Relaxed point defects in CuSCaSrScO3 (P4/nmm)

Each is one defect in a periodic cell, named by the atoms that it adds and removes. Nearby atoms may have rearranged, and its site needn't be the most stable one. Unless it was free, the lattice is the bulk crystal's, which may come from another functional.

Sc in place of one S atom (Ca16Cu16O48S15Sc17Sr16, charge +5), relaxed in r2SCAN:
128
Lattice="7.9898 7.9898 0 -7.9898 7.9898 0 0 0 14.9565" pbc="T T T"
Cu 1.131 3.702 0.019
Cu 3.115 5.055 0.001
Cu 6.1 8.722 0
Cu -1.065 8.993 0.013
Cu 1.003 11.046 0.004
Cu 1.205 14.737 0.018
Cu -0.995 5.317 0.096
Sc 0.451 1.259 1.281
S -3.036 5.059 1.308
S 0.983 5.415 1.428
S -3.057 8.931 1.433
S 0.852 9.114 1.405
S -2.919 12.873 1.37
S 1.025 12.964 1.416
S 4.53 9.073 1.455
Ca -1.257 3.306 2.482
O 1.117 2.513 2.598
Ca -4.676 10.999 2.607
Ca -1.077 14.634 2.606
Ca -4.855 6.839 2.708
Ca 3.007 6.999 2.698
Ca -1.015 7.064 2.747
Ca 2.933 11.006 2.743
Ca -0.946 10.953 2.788
O -0.772 0.894 2.855
O -6.914 7.038 3.915
O 3.005 4.819 4.014
O -0.947 4.959 4.041
O 5.052 6.966 4.004
O -2.824 2.979 4.121
O -4.942 4.944 4.088
O -3.008 6.986 4.126
O -0.968 8.934 4.124
O -2.864 10.975 4.149
Sc 0.98 0.991 4.22
O 3.059 9.015 4.183
Sc 5.043 8.973 4.245
O 1.016 11.008 4.151
O -0.967 12.981 4.203
Sc 1.039 5.021 4.331
O 1.111 6.966 4.287
O -5.033 9.168 4.292
Sc -2.96 4.991 4.467
Sc -2.981 8.991 4.481
Sc 1.028 9.005 4.474
Sc -2.987 12.966 4.458
Sc 1.037 13.017 4.451
O 0.522 1.143 6.14
Sr -4.929 6.943 6.179
Sr 6.965 6.966 6.219
Sr -0.997 7.055 6.198
Sr 3.107 7.066 6.157
Sr -4.902 11.045 6.205
Sr -0.96 10.956 6.19
Sr 3.009 10.991 6.172
Sr -1.106 3.065 6.28
O 1.024 4.605 6.285
O 5.174 8.892 6.28
O 4.879 5.07 6.44
O 1.124 13.102 6.434
O -3.01 5.025 6.45
O -2.868 8.949 6.468
O 0.98 9.078 6.462
O 2.99 6.991 8.548
O -5.131 7.219 8.535
O 3.181 10.908 8.55
O 2.874 2.874 8.587
O -0.895 6.761 8.551
O 7.011 7.039 8.606
O -1.061 11.209 8.553
Sr 0.94 1.021 8.669
O -1.03 2.971 8.653
Sr 1.009 4.973 8.738
Sr 4.991 8.987 8.766
Sr 0.956 13.029 8.83
Sr -2.958 4.965 8.863
Sr 5.016 5.016 8.85
Sr -3.064 9.027 8.851
Sr 1.064 8.957 8.858
Sc -5.037 7.048 10.531
Sc -0.989 6.954 10.543
Sc -1.009 11.019 10.537
Sc 3.03 10.99 10.549
Sc -1.002 2.981 10.648
Sc 2.94 2.966 10.59
Sc 2.997 6.972 10.563
Sc 6.995 7.026 10.616
O -0.999 8.989 10.748
O -4.994 5.024 10.807
O -3.013 6.999 10.817
O 1.008 10.996 10.807
O 2.986 4.969 10.917
O 1.002 6.999 10.913
O 4.992 6.972 10.946
O 2.986 8.982 10.871
O -3.026 10.981 10.905
O -1.002 13.011 10.996
O 0.988 14.983 11.005
O -2.989 3.014 11.072
O 0.974 2.999 11.096
O -1.018 4.974 11.062
O -4.988 8.995 11.062
O 6.961 8.995 11.102
Ca -3.042 5.047 12.234
Ca 1.016 5.068 12.238
Ca -2.944 8.98 12.192
Ca 0.979 9.012 12.194
Ca 4.888 8.963 12.229
Ca -3.008 12.938 12.216
Ca 1.024 12.942 12.196
Ca -6.982 8.975 12.314
S -1.001 7.057 13.541
S 2.988 6.995 13.627
S -0.976 10.933 13.574
S 2.938 10.974 13.558
S -4.956 6.937 13.69
S -5.048 10.853 13.929
S -0.847 15.036 13.946
S -0.815 2.716 14.419
Cu 4.953 6.628 14.787
Cu -2.881 7.063 14.868
Cu 0.944 7.24 14.876
Cu 2.768 8.993 14.94
Cu -2.872 10.916 14.86
Cu -0.939 12.845 14.859
Cu 2.999 12.856 14.892
Cu -4.856 8.796 14.954
Cu 4.792 10.998 14.952

Sc in place of one S atom (Ca16Cu16O48S15Sc17Sr16, charge -1), loosely relaxed in r2SCAN:
128
Lattice="7.9898 7.9898 0 -7.9898 7.9898 0 0 0 14.9565" pbc="T T T"
Cu 2.937 8.986 0.001
Cu -0.774 1.155 0.188
Cu -6.854 7.325 0.217
Cu 1.216 2.743 0.287
Cu -5.061 8.995 0.715
S -3.003 4.986 1.266
S 4.908 8.975 1.292
S -3.009 12.968 1.274
S 0.953 5.154 1.361
S -2.84 8.98 1.374
S 1.023 8.988 1.425
S 0.967 12.81 1.355
Sc 0.791 0.985 2.214
Ca -1.149 3.203 2.5
Ca -4.832 6.743 2.516
Ca -1.177 14.79 2.456
Ca 3.167 3.226 2.558
Ca 2.98 7.007 2.646
Ca 2.985 10.967 2.639
Ca -0.984 7.038 2.671
Ca -0.977 10.938 2.668
O -0.855 0.991 3.652
O -6.823 7.217 3.734
O 1.142 2.786 3.759
O -2.966 3.002 4.022
O -0.982 4.974 4.048
O 5.008 6.988 4.013
O -0.977 8.981 4.04
O -0.981 13.031 4.017
O 3.02 5.019 4.07
O -3.022 7.006 4.092
O 3.05 8.996 4.067
O -2.997 10.972 4.106
O 3.017 12.948 4.054
O 1.024 6.942 4.195
Sc 5.103 8.988 4.242
O 1.007 11.039 4.198
Sc 1.015 4.893 4.315
Sc 1.024 8.99 4.34
Sc 1.012 13.092 4.298
Sc -2.97 4.99 4.393
Sc -2.961 12.992 4.391
Sc -2.983 8.986 4.55
Sc -6.94 8.994 4.814
O -4.98 9.003 5.122
Sr -0.882 7.023 6.134
Sr 3.031 7.07 6.061
Sr -0.889 10.95 6.132
Sr 3.029 10.909 6.057
Sr 3.117 3.218 6.221
Sr -4.881 6.785 6.212
Sr 6.871 6.945 6.248
Sr -1.121 3.045 6.25
O 1.01 4.715 6.331
O 5.045 8.985 6.298
O 1.006 13.272 6.317
O -3.039 4.94 6.407
O 4.972 5.052 6.406
O 1.041 8.986 6.368
O -2.467 8.98 6.486
O 0.333 0.999 6.59
O -0.893 6.8 8.522
O 2.95 7.05 8.48
O 2.938 10.915 8.475
O -0.891 11.161 8.52
O -1.088 3.085 8.617
O -5.023 7.147 8.566
O -5.019 10.828 8.568
O -1.088 14.889 8.62
Sr 0.944 4.927 8.805
Sr -3.061 8.986 8.816
Sr 1.039 8.985 8.783
Sr 4.983 8.989 8.813
Sr 0.938 13.052 8.8
Sr 0.971 0.995 8.908
Sr -2.952 4.956 8.875
Sr -2.948 13.014 8.876
Sc -0.991 6.971 10.529
Sc 2.954 6.986 10.502
Sc -0.991 10.994 10.527
Sc 2.951 10.983 10.497
Sc -5.013 7.011 10.602
Sc -5.009 10.96 10.601
Sc -1.042 2.999 10.66
Sc 6.95 6.983 10.666
O -0.951 8.982 10.74
O -4.973 4.994 10.75
O 3.024 4.985 10.762
O -2.997 7.044 10.804
O 4.935 7.034 10.828
O 2.912 8.984 10.829
O -2.995 10.921 10.814
O 4.933 10.937 10.816
O -0.995 0.996 10.904
O 0.974 3.033 10.873
O -1.072 5.001 10.921
O 0.983 6.93 10.909
O 0.982 11.034 10.915
O -1.07 12.967 10.905
O 0.972 14.941 10.878
O -5.053 8.986 11.044
Ca -2.993 8.982 12.25
Ca 0.975 8.982 12.221
Ca -3.046 4.991 12.265
Ca 0.979 4.989 12.271
Ca 4.951 4.986 12.27
Ca 4.928 8.986 12.256
Ca 0.97 12.984 12.266
Ca 0.979 1 12.43
S -1.15 3.078 13.497
S 3.003 3.128 13.55
S -4.992 6.854 13.541
S 6.843 6.886 13.517
S 2.927 7.017 13.545
S 2.947 10.944 13.54
S -1.028 7.033 13.569
S -1.026 10.928 13.568
Cu -0.937 5 14.849
Cu 2.872 5.043 14.914
Cu 4.91 7.027 14.852
Cu -3.062 7.12 14.856
Cu 0.974 7.055 14.898
Cu -0.916 8.986 14.948
Cu -3.055 10.85 14.861
Cu 0.991 10.92 14.862
Cu 4.947 10.92 14.865
Cu 2.866 12.926 14.869
Cu -0.928 12.971 14.853

Sc in place of one S atom (Ca16Cu16O48S15Sc17Sr16, charge -3), relaxed in r2SCAN:
128
Lattice="7.9898 7.9898 0 -7.9898 7.9898 0 0 0 14.9565" pbc="T T T"
Cu 2.736 4.916 0.004
Cu 2.729 13.067 0
Cu 1.789 2.259 0.222
Cu -6.113 7.649 0.155
Cu -3.672 7.092 0.269
Cu -3.724 10.856 0.276
S -2.49 8.991 0.828
S -3.023 4.997 1.245
S 4.934 4.974 1.236
S 4.86 8.972 1.299
S 0.904 5.169 1.408
S 1.088 8.997 1.406
S 0.888 12.812 1.39
Cu -4.644 8.976 1.625
Sc -7.089 8.811 2.223
Ca -1.085 3.149 2.511
Ca 6.77 6.811 2.478
Ca -1.12 7.075 2.62
Ca 2.931 7.056 2.647
Ca -1.14 10.913 2.613
Ca 2.948 10.936 2.636
Ca 2.936 3.384 2.742
Ca -4.95 6.566 2.723
O -0.855 0.99 3.58
O -6.93 7.111 3.846
O -2.951 2.992 3.948
O 1.037 2.922 4.041
O -1.044 5.015 4.007
O 4.992 7.004 3.968
O -1.126 9 3.956
O -1.065 12.994 4.005
O 0.906 7.009 4.138
O 2.989 9.017 4.093
O 0.884 11.013 4.141
O 2.943 5.18 4.172
O -3.132 6.969 4.176
Sc 5.091 8.996 4.19
O -3.16 11.009 4.165
O 2.954 12.801 4.179
Sc 0.91 9.01 4.293
Sc 0.91 13.014 4.346
Sc -2.996 4.95 4.415
Sc 0.918 5.013 4.398
Sc 4.965 5.03 4.411
Sc -3.199 8.992 4.533
Sc -6.873 9 4.806
O -5.04 8.98 5.533
Sr -0.98 7.095 6.147
Sr 2.993 7.123 6.059
Sr -0.984 10.915 6.137
Sr 3 10.867 6.052
Sr -1.105 3.027 6.229
Sr 6.854 6.965 6.228
O 5.022 9.001 6.233
Sr 3.033 3.306 6.252
Sr -4.933 6.68 6.255
O 0.975 9.002 6.32
O 0.912 13.19 6.344
O -3.029 4.88 6.404
O 0.935 4.904 6.389
O 4.949 5.092 6.402
O -2.464 9.006 6.449
O 0.245 0.99 6.534
O -0.971 6.898 8.543
O -4.971 7.149 8.545
O 3.055 7.153 8.461
O -4.976 10.848 8.549
O 3.051 10.819 8.452
O -0.959 11.097 8.535
O -1.074 3.131 8.59
O -1.091 14.855 8.588
Sr 0.874 5.014 8.838
Sr -6.935 8.994 8.817
Sr -3.043 8.989 8.801
Sr 1.012 8.999 8.76
Sr 4.994 8.986 8.762
Sr 0.858 12.992 8.812
Sr -2.93 4.977 8.871
Sr -2.94 13.011 8.87
Sc 3.007 6.999 10.479
Sc 3.005 10.987 10.467
Sc -1.016 2.987 10.611
O 2.641 5.012 10.634
Sc -4.976 6.983 10.57
Sc -1 7.016 10.579
Sc 6.968 7.002 10.614
Sc -4.98 10.993 10.574
Sc -0.995 10.972 10.573
O 2.626 12.967 10.59
O 1.01 7.307 10.703
O 1.012 10.672 10.715
O 0.984 2.697 10.798
O -3.024 3.31 10.839
O -2.988 6.648 10.773
O 4.964 6.675 10.835
O -7.006 7.296 10.786
O -1.359 8.993 10.818
O 6.625 8.991 10.758
O -2.99 11.324 10.772
O -0.73 12.984 10.847
O -0.738 4.997 10.865
O 3.268 8.992 10.868
O -4.712 8.99 10.953
Ca 1.153 8.99 12.227
Ca 1.019 4.987 12.293
Ca -6.843 8.987 12.342
Ca 4.996 9.007 12.346
Ca 1.021 12.978 12.275
Ca -2.876 4.998 12.372
Ca -2.925 12.971 12.363
Ca -2.982 8.995 12.494
S 2.991 3.181 13.322
S -4.956 6.776 13.278
S -0.824 6.957 13.45
S -0.83 11.011 13.434
S 3.002 6.981 13.527
S 6.913 6.958 13.53
S 3.011 10.996 13.535
S -1.066 2.996 13.566
Cu -0.529 8.989 14.67
Cu -0.406 0.858 14.946
Cu -0.933 4.999 14.856
Cu 1.069 6.992 14.865
Cu 4.997 7.053 14.863
Cu 2.947 8.988 14.912
Cu 5.002 10.92 14.934
Cu 1.067 10.986 14.86
Cu -0.992 12.918 14.852

Sc in place of one S atom (Ca16Cu16O48S15Sc17Sr16, charge +2, atomic moments summing to 0.7 μB), relaxed in r2SCAN:
128
Lattice="7.9898 7.9898 0 -7.9898 7.9898 0 0 0 14.9565" pbc="T T T"
Cu -0.597 1.051 0.021
Cu 1.086 2.964 0.025
Cu 1 7.057 0.003
Cu -5.278 9.068 0.009
Cu -6.993 7.209 0.214
S -2.964 13.002 1.244
S -2.999 4.972 1.253
S 1.012 5.029 1.258
S -2.976 9.017 1.321
S 0.968 9.01 1.401
S 4.881 8.993 1.366
S 1.006 13.146 1.431
Sc 1.094 1.282 2.182
Ca -1.225 3.158 2.516
Ca 3.232 3.271 2.477
Ca -4.758 6.758 2.474
Ca 6.775 6.837 2.496
Ca -1.013 7 2.652
Ca 2.999 7.021 2.661
Ca 2.967 10.946 2.698
Ca -0.988 10.967 2.688
O 1.027 2.867 3.532
O -5.335 8.768 3.513
O -0.729 0.868 3.585
O -2.962 2.969 4.038
O -1.01 4.966 4.009
O 3.002 5.014 4.016
O 0.975 6.942 4.001
O -3.019 6.96 4.005
O 5.017 6.967 4.03
O -3.085 10.963 4.03
O 0.99 10.951 4
O -0.99 12.962 4.069
O 2.976 12.974 4.071
Sc 0.994 4.91 4.242
O -1.088 8.971 4.174
O 3.047 8.953 4.202
Sc -3.128 8.958 4.274
Sc 0.981 8.954 4.345
Sc 5.104 8.96 4.3
Sc -3.003 4.962 4.391
Sc -2.99 12.962 4.399
Sc 0.99 12.952 4.535
Sc -7.029 8.911 4.774
O 0.973 14.963 5.079
Sr -0.935 6.944 6.095
Sr 2.912 6.95 6.089
Sr -4.81 6.828 6.22
Sr 6.781 6.826 6.239
Sr -0.965 10.872 6.154
Sr 2.955 10.864 6.16
Sr -1.063 3.131 6.271
Sr 3.04 3.127 6.257
O 0.993 4.978 6.289
O -3.378 8.959 6.276
O 5.34 8.964 6.302
O -2.953 5.022 6.397
O 4.946 5.011 6.403
O 0.97 8.914 6.369
O 0.985 1.689 6.53
O 1.001 12.454 6.48
O -1.016 6.991 8.519
O 2.998 7.016 8.503
O -1.197 10.861 8.538
O 3.211 10.892 8.549
O -1.097 3.118 8.634
O 3.095 3.096 8.62
O -5.123 6.967 8.576
O -0.844 14.979 8.579
Sr 1 1.026 8.849
Sr 0.998 4.988 8.811
Sr 0.99 8.93 8.809
Sr -3.068 9.016 8.776
Sr 5.05 9.017 8.786
Sr 0.997 12.992 8.823
Sr -2.978 4.957 8.864
Sr -3.015 12.935 8.87
Sc -1.02 7 10.547
Sc 3.017 7.01 10.528
Sc -1.018 10.956 10.543
Sc -1.006 3.028 10.646
Sc 3.007 3.023 10.639
Sc -5.019 6.986 10.59
Sc 3.028 10.962 10.555
Sc -0.965 14.977 10.592
O 1.005 10.962 10.75
O 1 7 10.802
O -0.972 1.011 10.868
O 1.001 3.036 10.91
O 3.018 5.029 10.91
O -3.02 6.994 10.884
O 5.019 6.998 10.852
O -5.012 8.995 10.869
O -1.007 8.98 10.935
O 3.014 8.985 10.932
O -0.984 12.966 10.86
O 2.991 12.969 10.889
O -2.992 3.004 11.019
O -1.014 5.024 10.968
O -2.99 10.992 10.974
O 1.005 14.971 11.045
Ca 1.012 5.054 12.249
Ca 1.003 8.985 12.229
Ca 1.002 12.944 12.244
Ca 1.006 1.005 12.285
Ca -3.023 5.015 12.292
Ca -3.003 8.979 12.259
Ca 5.009 8.97 12.26
Ca -2.964 13.01 12.268
S -0.945 7.04 13.582
S 2.962 7.038 13.572
S -4.934 11.03 13.587
S -0.929 11.022 13.61
S 2.937 11.007 13.618
S -1.001 2.981 13.691
S -4.961 7.029 13.728
S 6.958 7.026 13.669
Cu -0.997 5.065 14.861
Cu 3.012 5.082 14.857
Cu -2.878 7.053 14.859
Cu 4.932 7.118 14.86
Cu 1 10.918 14.948
Cu 4.927 10.864 14.863
Cu -2.926 10.979 14.854
Cu 2.863 12.914 14.947
Cu -0.804 12.975 14.897
Cu -1.02 9.022 14.951
Cu 2.937 8.988 14.953

Sc in place of one S atom (Ca16Cu16O48S15Sc17Sr16, charge +4, atomic moments summing to 0.6 μB), relaxed in r2SCAN:
128
Lattice="7.9898 7.9898 0 -7.9898 7.9898 0 0 0 14.9565" pbc="T T T"
Cu -1.051 8.989 0.01
Cu 4.735 11.052 0
Cu -1.013 5.321 0.091
Cu -6.794 6.992 0.113
Cu -5.013 8.792 0.11
S -3.075 5.091 1.297
Sc 0.436 1.419 1.421
S 0.962 5.392 1.42
S -3.029 8.965 1.41
S 0.879 9.077 1.42
S 4.598 9.078 1.423
S -2.924 12.894 1.376
S 1.002 12.98 1.382
Ca -1.33 3.359 2.514
Ca -4.7 10.985 2.612
Ca -1.036 14.658 2.611
Ca -4.924 6.899 2.705
Ca 3.021 6.981 2.68
Ca -1.032 7.064 2.729
Ca 2.925 11.005 2.728
O 1.031 2.669 2.847
Ca -0.939 10.94 2.77
O -0.804 0.936 2.999
O 3.016 4.819 4.022
O -6.968 7.036 4.046
O 5.062 6.957 4.008
O -2.882 2.998 4.141
O -0.984 4.996 4.061
O -3.033 6.997 4.098
O -0.963 8.915 4.145
O -2.871 10.962 4.127
O 1.026 10.98 4.149
O 3.022 12.95 4.073
O 3.076 8.988 4.161
Sc 5.076 8.97 4.217
O -0.965 12.951 4.173
Sc 0.967 1.007 4.303
Sc 1.028 4.958 4.272
O 1.12 6.928 4.262
O -5.037 9.135 4.264
Sc -2.975 12.953 4.441
Sc -2.998 5.017 4.468
Sc -2.983 8.984 4.473
Sc 1.045 8.969 4.453
Sc 1.031 12.992 4.457
Sr 3.112 7.037 6.122
O 0.583 1.16 6.228
Sr -4.952 6.953 6.183
Sr -0.985 7.021 6.169
Sr -0.939 10.935 6.178
Sr -4.912 11.034 6.202
Sr 3.013 10.963 6.158
Sr -1.011 14.941 6.218
Sr -1.105 3.065 6.276
O 1.015 4.589 6.254
O 5.221 8.894 6.261
O 4.907 5.041 6.431
O 1.018 9.042 6.449
O 1.106 13.04 6.444
O -3.026 5.054 6.452
O -2.895 8.949 6.464
O -0.869 6.772 8.538
O 2.997 6.971 8.526
O -5.14 7.201 8.542
O 3.214 10.891 8.545
O -1.06 11.146 8.549
O 2.898 2.897 8.588
O -1.05 2.999 8.65
O 7.025 7.025 8.603
Sr 0.952 1.021 8.717
Sr 1.019 4.961 8.716
Sr 5.013 8.97 8.75
Sr 1.058 8.946 8.844
Sr -2.964 12.988 8.839
Sr 0.965 13.013 8.842
Sr -2.972 4.973 8.858
Sr -3.044 9.017 8.852
Sc -0.982 6.95 10.536
Sc -5.031 7.039 10.542
Sc 3.008 6.964 10.542
Sc -0.997 10.997 10.541
Sc 3.04 10.981 10.548
Sc -1.007 2.99 10.646
Sc 2.948 2.97 10.595
Sc 7.001 7.018 10.616
O -4.991 5.014 10.788
O -3.005 6.998 10.791
O -0.989 8.976 10.766
O 1.019 10.984 10.801
O 2.997 4.969 10.915
O 1.014 6.992 10.892
O 4.999 6.966 10.933
O 2.999 8.971 10.858
O -3.016 10.973 10.895
O -4.993 8.995 11.038
O -0.99 12.997 10.96
O 0.991 14.982 10.995
O -2.986 3.012 11.094
O 0.974 2.999 11.079
O -1.017 4.978 11.067
O 6.966 8.997 11.07
Ca 1.024 5.069 12.229
Ca -2.959 8.969 12.21
Ca 0.993 8.998 12.196
Ca 4.898 8.954 12.232
Ca -2.987 12.934 12.207
Ca 1.031 12.952 12.218
Ca -3.05 5.056 12.25
Ca -6.98 8.972 12.335
S -0.997 7.059 13.546
S -4.946 6.934 13.643
S 3 6.991 13.618
S -0.98 10.934 13.555
S 2.917 10.974 13.559
S -5.024 10.85 13.876
S -0.859 14.989 13.852
S -0.819 2.756 14.427
Cu 4.985 6.644 14.767
Cu 1.178 3.715 14.94
Cu 3.202 5.002 14.86
Cu -2.93 7.117 14.869
Cu 0.994 7.193 14.872
Cu 6.201 8.7 14.94
Cu -2.868 10.92 14.867
Cu -0.937 12.843 14.866
Cu 2.889 12.908 14.906
Cu 2.789 8.995 14.951
Cu 0.953 10.986 14.953

Sc in place of one S atom (Ca16Cu16O48S15Sc17Sr16, charge -2, atomic moments summing to 0.6 μB), relaxed in r2SCAN:
128
Lattice="7.9898 7.9898 0 -7.9898 7.9898 0 0 0 14.9565" pbc="T T T"
Cu 2.793 4.986 0.001
Cu -6.248 7.507 0.112
Cu 1.592 2.376 0.206
Cu -3.646 7.062 0.201
Cu -3.649 10.91 0.248
S -2.524 8.983 0.954
S -3.013 4.995 1.256
S 4.934 4.965 1.264
Cu -4.767 8.981 1.313
S 4.905 8.967 1.306
S 0.925 5.167 1.403
S 1.102 9.004 1.411
S 0.915 12.828 1.381
Sc -7.166 8.763 2.18
Ca -1.07 3.194 2.527
Ca 6.738 6.771 2.482
Ca -1.064 7.079 2.638
Ca -1.094 10.923 2.625
Ca 2.963 10.953 2.647
Ca 2.92 3.333 2.732
Ca -4.925 6.616 2.693
Ca 2.933 7.05 2.662
O -0.85 0.993 3.539
O -6.92 7.138 3.791
O -2.93 3.008 3.978
O -1.029 5.044 4.014
O 5.003 6.993 4.002
O -1.076 9.011 3.99
O -1.053 12.985 4.004
O 1.026 2.928 4.058
O -3.113 7.006 4.11
O 0.947 7.016 4.149
O 3.02 9.025 4.09
O -3.153 10.982 4.089
O 2.954 5.144 4.153
Sc 5.1 9.001 4.203
O 0.927 11.027 4.154
O 2.972 12.852 4.153
Sc 0.949 9.019 4.323
Sc 0.933 13.036 4.332
Sc -2.985 4.981 4.412
Sc 0.935 5.015 4.41
Sc 4.969 5.001 4.41
Sc -3.11 8.999 4.562
Sc -6.927 9.008 4.796
O -5.037 8.983 5.368
Sr 3.003 7.112 6.074
Sr 3.022 10.885 6.059
Sr -1.115 3.053 6.24
Sr 3.036 3.273 6.245
Sr -4.932 6.717 6.243
Sr 6.839 6.946 6.24
Sr -0.94 7.078 6.171
O 5.044 9.007 6.245
Sr -0.951 10.938 6.157
O 0.995 9.005 6.346
O 0.92 13.218 6.331
O -3.023 4.931 6.402
O 0.957 4.921 6.4
O 4.961 5.036 6.402
O 0.246 0.988 6.538
O -2.469 9.007 6.46
O 3.058 7.127 8.473
O -4.969 7.171 8.537
O 3.047 10.82 8.457
O -0.944 11.095 8.548
O -1.071 3.131 8.593
O -0.971 6.9 8.556
O -4.996 10.839 8.552
O -1.109 14.846 8.592
Sr 0.881 5.015 8.847
Sr -6.964 8.983 8.833
Sr -3.041 8.996 8.82
Sr 1.029 8.993 8.784
Sr 4.978 8.982 8.772
Sr 0.864 13.01 8.807
Sr -2.937 4.976 8.869
Sr -2.956 12.993 8.873
Sc 3.003 6.993 10.491
Sc 3.002 10.985 10.468
Sc -1.022 2.989 10.615
Sc -4.986 6.982 10.557
Sc -0.999 7.009 10.587
Sc 6.958 6.994 10.619
Sc -4.993 10.982 10.574
Sc -0.996 10.971 10.58
O 2.638 12.969 10.581
O 2.658 5 10.665
O 1.008 7.28 10.731
O 1.01 10.695 10.748
O 0.979 2.704 10.812
O -3.028 3.295 10.842
O -2.995 6.669 10.777
O 4.959 6.682 10.844
O -7.014 7.277 10.789
O -1.336 8.988 10.827
O 6.636 8.988 10.754
O -2.999 11.286 10.799
O -0.758 4.995 10.885
O 3.246 8.988 10.863
O -0.755 12.977 10.859
O -4.736 8.985 10.97
Ca 1.118 8.988 12.244
Ca 1.012 4.992 12.3
Ca -6.841 8.977 12.334
Ca 4.984 9.001 12.333
Ca 1.023 12.946 12.262
Ca -2.889 4.993 12.361
Ca -2.948 12.967 12.357
Ca -2.983 8.991 12.463
S -4.968 6.757 13.291
S 2.962 3.158 13.388
S -0.858 6.966 13.481
S 2.985 6.988 13.525
S 6.875 6.954 13.532
S -0.867 11.009 13.47
S 3.007 10.976 13.533
S -1.081 2.992 13.565
Cu -0.572 8.997 14.747
Cu -0.43 0.87 14.85
Cu -0.936 12.973 14.844
Cu -0.93 4.997 14.856
Cu 1.062 7.004 14.871
Cu 4.941 7.008 14.875
Cu 2.986 8.986 14.94
Cu 4.995 10.927 14.939
Cu 1.064 10.981 14.866
Cu 2.801 12.984 14.95

Sc in place of one S atom (Ca16Cu16O48S15Sc17Sr16, charge -4, atomic moments summing to 0.6 μB), loosely relaxed in r2SCAN:
128
Lattice="7.9898 7.9898 0 -7.9898 7.9898 0 0 0 14.9565" pbc="T T T"
Cu 2.67 4.822 0.031
Cu 2.64 13.202 0.048
Cu -6.106 7.747 0.142
Cu 1.853 2.247 0.172
Cu -3.728 7.113 0.303
Cu -3.74 10.864 0.303
S -2.486 8.989 0.774
S -3.042 5.001 1.251
S 4.948 4.987 1.253
S 4.865 8.986 1.318
S 0.867 5.194 1.416
S 1.107 9 1.389
S 0.858 12.784 1.427
Cu -4.618 8.99 1.687
Sc 0.876 0.949 2.165
Ca -1.111 3.18 2.517
Ca -1.129 14.785 2.531
Ca -1.156 7.079 2.61
Ca 2.942 7.056 2.637
Ca -1.168 10.899 2.605
Ca 2.948 10.927 2.639
Ca 2.9 3.4 2.758
Ca -5.053 6.585 2.757
O -0.838 1.007 3.589
O -1.149 8.996 3.943
O -2.965 2.985 3.963
O -1.057 5.017 4.043
O 5.032 7.002 3.968
O -1.068 12.948 4.035
O -6.953 7.047 4.054
O 0.873 7.013 4.098
O 2.989 8.99 4.102
O 0.881 10.976 4.127
O 1.063 2.956 4.174
O 2.938 5.221 4.165
O -3.17 6.963 4.191
Sc 5.1 8.989 4.181
O -3.192 11.009 4.192
O 2.94 12.771 4.18
Sc 0.901 8.992 4.283
Sc -3.018 4.951 4.405
Sc 0.91 5.037 4.409
Sc 4.958 5.029 4.402
Sc 0.906 12.958 4.39
Sc -3.227 8.986 4.541
Sc -6.876 8.982 4.818
O -5.045 8.969 5.573
Sr -0.988 7.087 6.143
Sr 2.987 7.115 6.062
Sr -0.988 10.896 6.137
Sr 2.997 10.854 6.055
Sr -1.103 3.018 6.201
Sr 3.004 3.31 6.235
Sr -4.966 6.657 6.246
Sr 6.862 6.954 6.21
O 5.032 9.002 6.228
O 0.962 8.978 6.314
O -3.055 4.861 6.399
O 0.96 5.009 6.401
O 4.923 5.106 6.397
O 0.924 13.059 6.385
O -2.456 8.994 6.452
O 0.219 0.981 6.553
O -0.983 6.905 8.546
O -4.962 7.143 8.533
O 3.069 7.18 8.457
O -4.977 10.831 8.531
O 3.055 10.788 8.451
O -0.967 11.073 8.539
O -1.064 3.154 8.569
O -1.086 14.82 8.576
Sr 1.011 8.989 8.748
Sr 4.992 8.984 8.747
Sr 0.859 5.025 8.831
Sr -6.919 8.987 8.803
Sr -3.034 8.987 8.792
Sr 0.854 12.96 8.824
Sr -2.932 4.973 8.856
Sr -2.945 13.004 8.855
Sc 3.014 7 10.471
Sc 3.012 10.975 10.464
Sc -1.009 2.985 10.593
O 2.631 5.016 10.584
Sc -4.968 6.973 10.557
Sc -1.001 7.015 10.585
Sc 6.976 6.998 10.599
Sc -4.97 10.999 10.557
Sc -1 10.96 10.579
O 2.629 12.956 10.576
O 1.013 7.313 10.686
O 6.62 8.987 10.72
O 1.013 10.66 10.69
O -2.985 11.341 10.75
O 0.99 2.691 10.781
O -3.017 3.311 10.813
O -2.984 6.628 10.756
O 4.971 6.67 10.824
O -7 7.292 10.771
O -1.374 8.987 10.843
O -0.728 4.994 10.861
O -4.699 8.986 10.938
O 3.277 8.987 10.873
O -0.727 12.978 10.855
Ca 1.167 8.988 12.222
Ca 1.033 4.988 12.28
Ca -6.784 8.985 12.331
Ca 5.009 8.987 12.342
Ca 1.035 12.981 12.272
Ca -2.881 4.987 12.365
Ca -2.888 12.979 12.366
Ca -2.99 8.988 12.527
S 3.044 3.22 13.266
S -4.94 6.765 13.254
S -0.807 6.951 13.437
S -0.806 11.024 13.432
S -1.072 2.992 13.543
S 3.02 6.983 13.521
S 6.907 6.971 13.528
S 3.024 10.998 13.521
Cu -0.506 8.995 14.671
Cu -0.346 0.962 14.842
Cu -0.944 5 14.846
Cu -0.941 12.977 14.846
Cu 1.109 6.991 14.861
Cu 5.005 7.052 14.943
Cu 2.984 8.994 14.886
Cu 5.005 10.929 14.943
Cu 1.114 11.014 14.858
